Relaxed crystal structures

ScTa(PO4)2(SO4) (Cc), relaxed in r2SCAN:
{"group": "Cc", "cell": {"a": 15.18, "b": 8.751, "c": 9.067, "beta": 124.71}, "sites": [["Sc", "4a", -0.0054, 0.2489, -0.0081], ["Ta", "4a", 0.2143, 0.2593, 0.6401], ["P", "4a", 0.1087, 0.4689, 0.8177], ["P", "4a", 0.4621, 0.3881, 0.8112], ["S", "4a", 0.2474, 0.0949, 0.3266], ["O", "4a", 0.0345, 0.4352, 0.1575], ["O", "4a", 0.0551, 0.3591, 0.8687], ["O", "4a", 0.067, 0.1875, 0.4737], ["O", "4a", 0.1511, 0.1647, 0.1777], ["O", "4a", 0.1889, 0.4257, 0.4818], ["O", "4a", 0.1835, 0.3763, 0.7812], ["O", "4a", 0.256, 0.1181, 0.4972], ["O", "4a", 0.2424, 0.0745, 0.7995], ["O", "4a", 0.3404, 0.1532, 0.3374], ["O", "4a", 0.3662, 0.3038, 0.7968], ["O", "4a", 0.4594, 0.4455, 0.3478], ["O", "4a", 0.453, 0.3607, 0.6402]]}

AlTaO4 (Pbcn), relaxed in r2SCAN:
{"group": "Pbcn", "cell": {"a": 4.473, "b": 11.286, "c": 4.759}, "sites": [["Al", "4c", 0, 0.0651, 0.25], ["Ta", "4c", 0, 0.3319, 0.25], ["O", "8d", 0.2261, 0.1873, 0.081], ["O", "8d", 0.2329, 0.0573, 0.5771]]}

TaMo2O6 (P42/mnm), relaxed in r2SCAN:
{"group": "P4_2/mnm", "cell": {"a": 4.887, "c": 8.696}, "sites": [["Ta", "2a", 0, 0, 0], ["Mo", "4e", 0, 0, 0.3497], ["O", "4f", 0.2813, 0.2813, 0], ["O", "8j", 0.3003, 0.3003, 0.3345]]}

Ba5Ta4O15 (P-3m1), relaxed in r2SCAN:
{"group": "P-3m1", "cell": {"a": 5.8, "c": 11.85}, "sites": [["Ba", "1a", 0, 0, 0], ["Ba", "2d", "1/3", "2/3", 0.2114], ["Ba", "2d", "1/3", "2/3", 0.5681], ["Ta", "2c", 0, 0, 0.3137], ["Ta", "2d", "1/3", "2/3", 0.8962], ["O", "3e", 0.5, 0, 0], ["O", "6i", 0.1633, 0.8367, 0.3859], ["O", "6i", 0.1689, 0.8311, 0.8093]]}

SrTa4O11 (P6322), relaxed in r2SCAN:
{"group": "P6_322", "cell": {"a": 6.263, "c": 12.356}, "sites": [["Sr", "2c", "1/3", "2/3", 0.25], ["Ta", "2d", "1/3", "2/3", 0.75], ["Ta", "6g", 0.6433, 0, 0], ["O", "4f", "1/3", "2/3", 0.0342], ["O", "6g", 0.2448, 0, 0], ["O", "12i", 0.0624, 0.4344, 0.6542]]}
